Relaxed structures: bilayer Ca(OH)2

The layers stand free in vacuum.

One layer alone (1 Ca, 2 H and 2 O atoms), relaxed in r2SCAN+rVV10:
5
Lattice="3.5738 0 0 -1.7869 3.095 0 0 0 25.92" pbc="T T F"
H 1.787 1.032 13.246
O 1.787 1.032 14.205
Ca 0 0 15.34
O 0 2.063 16.475
H 0 2.063 17.433
